Relaxed crystal structures

NaGaO2 (Pna21), relaxed in PBE:
{"group": "Pna2_1", "cell": {"a": 5.622, "b": 7.227, "c": 5.392}, "sites": [["Na", "4a", 0.0716, 0.1223, 0], ["Ga", "4a", 0.063, 0.6262, 0.0133], ["O", "4a", 0.0406, 0.5892, 0.3568], ["O", "4a", 0.1152, 0.1628, 0.4319]]}

Na2TeO4 (P2/c), relaxed in PBE:
{"group": "P2/c", "cell": {"a": 6.305, "b": 6.808, "c": 5.356, "beta": 103.67}, "sites": [["Te", "2e", 0, 0.1269, 0.25], ["Na", "2e", 0, 0.6068, 0.25], ["Na", "2f", 0.5, 0.2447, 0.25], ["O", "4g", 0.1684, 0.0956, -0.0247], ["O", "4g", 0.2016, 0.3141, 0.4195]]}

K2NaBiO4 (P2/c), relaxed in PBE:
{"group": "P2/c", "cell": {"a": 6.596, "b": 7.007, "c": 5.943, "beta": 108.82}, "sites": [["Bi", "2e", 0, 0.1315, 0.25], ["Na", "2e", 0, 0.6163, 0.25], ["K", "2f", 0.5, 0.8795, 0.25], ["K", "2f", 0.5, 0.395, 0.25], ["O", "4g", 0.1814, 0.1033, -0.0077], ["O", "4g", 0.2079, 0.3371, 0.4536]]}

Cs2NaBiO4 (P21/m), relaxed in PBE:
{"group": "P2_1/m", "cell": {"a": 6.462, "b": 6.525, "c": 8.805, "beta": 92.98}, "sites": [["Bi", "2e", 0.2835, 0.25, 0.2493], ["Na", "2e", 0.8558, 0.25, 0.0208], ["Cs", "2e", 0.3041, 0.25, 0.8124], ["Cs", "2e", 0.793, 0.25, 0.5117], ["O", "2e", 0.5763, 0.25, 0.1772], ["O", "2e", 0.29, 0.25, 0.48], ["O", "4f", 0.1176, 0.493, 0.1679]]}

Na2Zn2O3 (P21/c), relaxed in PBE:
{"group": "P2_1/c", "cell": {"a": 5.891, "b": 5.955, "c": 6.026, "beta": 118.34}, "sites": [["Zn", "4e", 0.3409, 0.1215, 0.0801], ["Na", "4e", 0.137, 0.8452, 0.4042], ["O", "2a", 0, 0, 0], ["O", "4e", 0.3588, 0.0904, 0.7471]]}

Na2ZnSnO4 (Pc), relaxed in PBE:
{"group": "Pn", "cell": {"a": 7.355, "b": 5.93, "c": 5.573, "beta": 90.07}, "sites": [["Zn", "2a", 0.626, 0.819, 0.013], ["Sn", "2a", 0.3728, 0.6791, 0.5153], ["Na", "2a", 0.1221, 0.8337, 0.0042], ["Na", "2a", 0.8766, 0.6798, 0.5048], ["O", "2a", 0.5967, 0.8014, 0.3684], ["O", "2a", 0.3994, 0.6959, 0.8701], ["O", "2a", 0.1537, 0.8559, 0.4236], ["O", "2a", 0.8484, 0.6438, 0.9247]]}
